Relaxed structures from a DFT study of an adlayer of N(CH3)3 on Al-terminated NiAl(100)

They can include metastable forms and reference structures, such as a clean host or a free molecule. Learned potentials proposed many of the starting structures, and made any amorphous part.

A slab (Al48C9H27N3Ni36), relaxed in rev-vdW-DF2 with the first 48 atoms held:
123
Lattice="10.3862 0 0 -3.9947 9.5872 0 0 0 25" pbc="T T F"
Al 1.997 0.4 6
Al 5.992 1.198 6
Al -0.399 1.997 6
Al 3.595 2.796 6
Al 7.59 3.595 6
Al 1.198 4.394 6
Al 5.193 5.193 6
Al -1.198 5.992 6
Al 2.796 6.791 6
Al 6.791 7.59 6
Al 0.399 8.389 6
Al 4.394 9.188 6
Ni 0 0 7.44
Ni 3.995 0.799 7.44
Ni 7.989 1.598 7.44
Ni 1.598 2.397 7.44
Ni 5.593 3.196 7.44
Ni -0.799 3.995 7.44
Ni 3.196 4.794 7.44
Ni 7.19 5.593 7.44
Ni 0.799 6.392 7.44
Ni 4.794 7.19 7.44
Ni -1.598 7.989 7.44
Ni 2.397 8.788 7.44
Al 1.997 0.4 8.881
Al 5.992 1.198 8.881
Al -0.399 1.997 8.881
Al 3.595 2.796 8.881
Al 7.59 3.595 8.881
Al 1.198 4.394 8.881
Al 5.193 5.193 8.881
Al -1.198 5.992 8.881
Al 2.796 6.791 8.881
Al 6.791 7.59 8.881
Al 0.399 8.389 8.881
Al 4.394 9.188 8.881
Ni 0 0 10.321
Ni 3.995 0.799 10.321
Ni 7.989 1.598 10.321
Ni 1.598 2.397 10.321
Ni 5.593 3.196 10.321
Ni -0.799 3.995 10.321
Ni 3.196 4.794 10.321
Ni 7.19 5.593 10.321
Ni 0.799 6.392 10.321
Ni 4.794 7.19 10.321
Ni -1.598 7.989 10.321
Ni 2.397 8.788 10.321
Al 5.993 1.202 11.744
Al 1.2 4.398 11.744
Al 6.792 7.594 11.744
Al 2.007 0.414 11.786
Al -0.414 1.977 11.772
Al 3.599 2.797 11.772
Al 7.599 3.61 11.786
Al 5.179 5.173 11.772
Al -1.195 5.993 11.772
Al 2.806 6.806 11.786
Al 0.385 8.369 11.773
Al 4.398 9.189 11.772
Ni 1.552 2.447 13.231
Ni 7.145 5.642 13.231
Ni 2.351 8.838 13.231
Ni 4.071 0.789 13.261
Ni 7.921 1.619 13.261
Ni 5.631 3.123 13.292
Ni -0.723 3.985 13.26
Ni 3.127 4.815 13.261
Ni 0.837 6.319 13.292
Ni 4.87 7.181 13.261
Ni -1.666 8.01 13.261
Ni -3.956 9.514 13.292
Al 3.573 2.791 14.536
Al -1.221 5.986 14.536
Al 4.371 9.182 14.536
Al 2.044 0.471 14.617
Al -0.441 1.936 14.56
Al 7.636 3.667 14.617
Al 5.152 5.132 14.56
Al 2.843 6.862 14.617
Al 0.358 8.328 14.561
Al 6.007 1.181 14.739
Al 1.214 4.377 14.739
Al 6.806 7.573 14.739
H 8.122 0.941 17.14
N 6.024 1.176 17.054
H 3.328 4.136 17.139
N 1.23 4.372 17.055
H -1.466 7.331 17.14
N 6.823 7.569 17.055
H 4.021 1.821 17.236
H 1.648 2.298 17.171
H 7.557 2.62 17.241
H -0.08 2.723 17.238
H 5.245 3.126 17.214
H -0.772 5.018 17.239
H 7.239 5.494 17.172
H 2.763 5.816 17.243
H 5.511 5.921 17.237
H 0.453 6.323 17.216
H 4.821 8.216 17.238
H 2.449 8.69 17.171
H -2.028 9.011 17.242
H 0.72 9.114 17.237
H 6.047 9.52 17.214
C 7.346 1.589 17.568
C 5.021 2.117 17.59
C 0.925 3.022 17.576
C 2.553 4.784 17.569
C 0.228 5.313 17.592
C 6.516 6.22 17.576
C -2.24 7.98 17.569
C 5.821 8.511 17.591
C 1.725 9.414 17.575
H 7.358 1.531 18.675
H 5.045 2.111 18.698
H 0.961 3.026 18.684
H 2.566 4.724 18.675
H 0.253 5.307 18.7
H 6.552 6.224 18.683
H -2.228 7.921 18.675
H 5.846 8.506 18.699
H 1.76 9.418 18.683
